Relaxed crystal structures

Rb2TlCrF6 (Fm-3m), relaxed in r2SCAN+U:
{"group": "Fm-3m", "cell": {"a": 9.028}, "sites": [["Rb", "8c", 0.25, 0.25, 0.25], ["Tl", "4a", 0, 0, 0], ["Cr", "4b", 0.5, 0.5, 0.5], ["F", "24e", 0.288, 0, 0]]}

Rb2NaCrF6 (Fm-3m), relaxed in r2SCAN+U:
{"group": "Fm-3m", "cell": {"a": 8.396}, "sites": [["Rb", "8c", 0.25, 0.25, 0.25], ["Na", "4a", 0, 0, 0], ["Cr", "4b", 0.5, 0.5, 0.5], ["F", "24e", 0.2712, 0, 0]]}

Rb2KCrF6 (Fm-3m), relaxed in r2SCAN+U:
{"group": "Fm-3m", "cell": {"a": 8.812}, "sites": [["Rb", "8c", 0.25, 0.25, 0.25], ["K", "4a", 0, 0, 0], ["Cr", "4b", 0.5, 0.5, 0.5], ["F", "24e", 0.2829, 0, 0]]}

K3CrF6 (Fm-3m), relaxed in r2SCAN+U:
{"group": "Fm-3m", "cell": {"a": 8.723}, "sites": [["K", "8c", 0.25, 0.25, 0.25], ["K", "4a", 0, 0, 0], ["Cr", "4b", 0.5, 0.5, 0.5], ["F", "24e", 0.2814, 0, 0]]}

K2LiCrF6 (Fm-3m), relaxed in r2SCAN+U:
{"group": "Fm-3m", "cell": {"a": 7.941}, "sites": [["K", "8c", 0.25, 0.25, 0.25], ["Li", "4a", 0, 0, 0], ["Cr", "4b", 0.5, 0.5, 0.5], ["F", "24e", 0.2586, 0, 0]]}

Na3CrF6 (Fm-3m), relaxed in r2SCAN+U:
{"group": "Fm-3m", "cell": {"a": 8.064}, "sites": [["Na", "8c", 0.25, 0.25, 0.25], ["Na", "4a", 0, 0, 0], ["Cr", "4b", 0.5, 0.5, 0.5], ["F", "24e", 0.2651, 0, 0]]}

Rb2AlCrF6 (Fm-3m), relaxed in r2SCAN+U:
{"group": "Fm-3m", "cell": {"a": 8.407}, "sites": [["Rb", "8c", 0.25, 0.25, 0.25], ["Al", "4a", 0, 0, 0], ["Cr", "4b", 0.5, 0.5, 0.5], ["F", "24e", 0.2165, 0, 0]]}

Rb3CrF6 (Fm-3m), relaxed in r2SCAN+U:
{"group": "Fm-3m", "cell": {"a": 9.033}, "sites": [["Rb", "8c", 0.25, 0.25, 0.25], ["Rb", "4a", 0, 0, 0], ["Cr", "4b", 0.5, 0.5, 0.5], ["F", "24e", 0.2884, 0, 0]]}

K2NaCrF6 (Fm-3m), relaxed in r2SCAN+U:
{"group": "Fm-3m", "cell": {"a": 8.238}, "sites": [["K", "8c", 0.25, 0.25, 0.25], ["Na", "4a", 0, 0, 0], ["Cr", "4b", 0.5, 0.5, 0.5], ["F", "24e", 0.2682, 0, 0]]}
